Relaxed structures: I41/amd Sn(100) on Pmmn CuTe(001)

2 cells of Sn(100) on 3 of CuTe(001), with [001] along [100]; the film is strained by +2.4% and +0.3% in the plane and −1.5% along its normal. The learned potential PET-MAD placed the film on the substrate, for up to three pairs of terminations. DFT then relaxed up to 6 Å on each side of the interface, with the rest of the substrate held and the rest of the film rigid, and the same atoms of each slab alone.

The interface (12 Cu, 16 Sn and 12 Te atoms), relaxed in r2SCAN+rVV10:
40
Lattice="3.1949 0 0 0 11.9533 0 0 0 35.84" pbc="T T F"
Te 1.595 3.971 6.76
Te 1.595 7.956 6.76
Te 1.595 11.94 6.76
Cu 1.599 1.978 8.423
Cu 1.599 5.963 8.423
Cu 1.599 9.947 8.423
Cu 0.006 3.976 8.942
Cu 0.006 7.96 8.942
Cu 0.006 11.945 8.942
Te 3.192 1.985 10.595
Te 3.192 5.969 10.595
Te 3.192 9.953 10.595
Te 1.6 3.982 13.717
Te 1.605 7.963 13.72
Te 1.601 11.949 13.707
Cu 1.602 1.985 15.334
Cu 1.604 9.962 15.34
Cu 1.604 5.971 15.359
Cu 0.004 3.99 15.885
Cu 0.007 7.959 15.877
Cu 0.004 11.946 15.89
Te 3.193 1.991 17.542
Te 0.007 5.976 17.571
Te 0.01 9.952 17.55
Sn 0.042 1.657 20.899
Sn 3.158 4.643 20.879
Sn 0.04 7.636 20.874
Sn 3.158 10.623 20.896
Sn 1.671 1.66 23.601
Sn 1.518 4.649 23.564
Sn 1.679 7.635 23.554
Sn 1.524 10.622 23.593
Sn 3.07 1.65 26.468
Sn 0.136 4.644 26.469
Sn 3.07 7.626 26.468
Sn 0.136 10.621 26.469
Sn 1.598 1.665 29.173
Sn 1.589 4.649 29.175
Sn 1.598 7.642 29.173
Sn 1.589 10.626 29.175

The slab of Pmmn CuTe(001) alone (12 Cu and 12 Te atoms), relaxed in r2SCAN+rVV10:
24
Lattice="3.1949 0 0 0 11.9533 0 0 0 24" pbc="T T F"
Te 1.595 3.971 6.624
Te 1.595 7.956 6.624
Te 1.595 11.94 6.624
Cu 1.599 1.978 8.287
Cu 1.599 5.963 8.287
Cu 1.599 9.947 8.287
Cu 0.006 3.976 8.806
Cu 0.006 7.96 8.806
Cu 0.006 11.945 8.806
Te 3.192 1.985 10.459
Te 3.192 5.969 10.459
Te 3.192 9.953 10.459
Te 1.597 3.983 13.602
Te 1.597 7.967 13.602
Te 1.597 11.951 13.601
Cu 1.597 1.991 15.256
Cu 1.598 5.975 15.257
Cu 1.6 9.96 15.257
Cu 3.194 -0.001 15.782
Cu 0 3.983 15.783
Cu 0.001 7.968 15.784
Te 0 1.991 17.447
Te 0 5.975 17.447
Te 0 9.96 17.447

The strained slab of I41/amd Sn(100) alone (16 Sn atoms), relaxed in r2SCAN+rVV10:
16
Lattice="3.1949 0 0 0 11.9533 0 0 0 21.6" pbc="T T F"
Sn 0.028 1.67 6.661
Sn 3.172 4.658 6.66
Sn 0.028 7.647 6.66
Sn 3.172 10.635 6.66
Sn 1.681 1.663 9.329
Sn 1.519 4.651 9.328
Sn 1.682 7.64 9.328
Sn 1.518 10.628 9.328
Sn 3.075 1.656 12.257
Sn 0.14 4.651 12.257
Sn 3.075 7.633 12.257
Sn 0.14 10.627 12.257
Sn 1.602 1.672 14.962
Sn 1.594 4.656 14.964
Sn 1.602 7.648 14.962
Sn 1.594 10.633 14.964
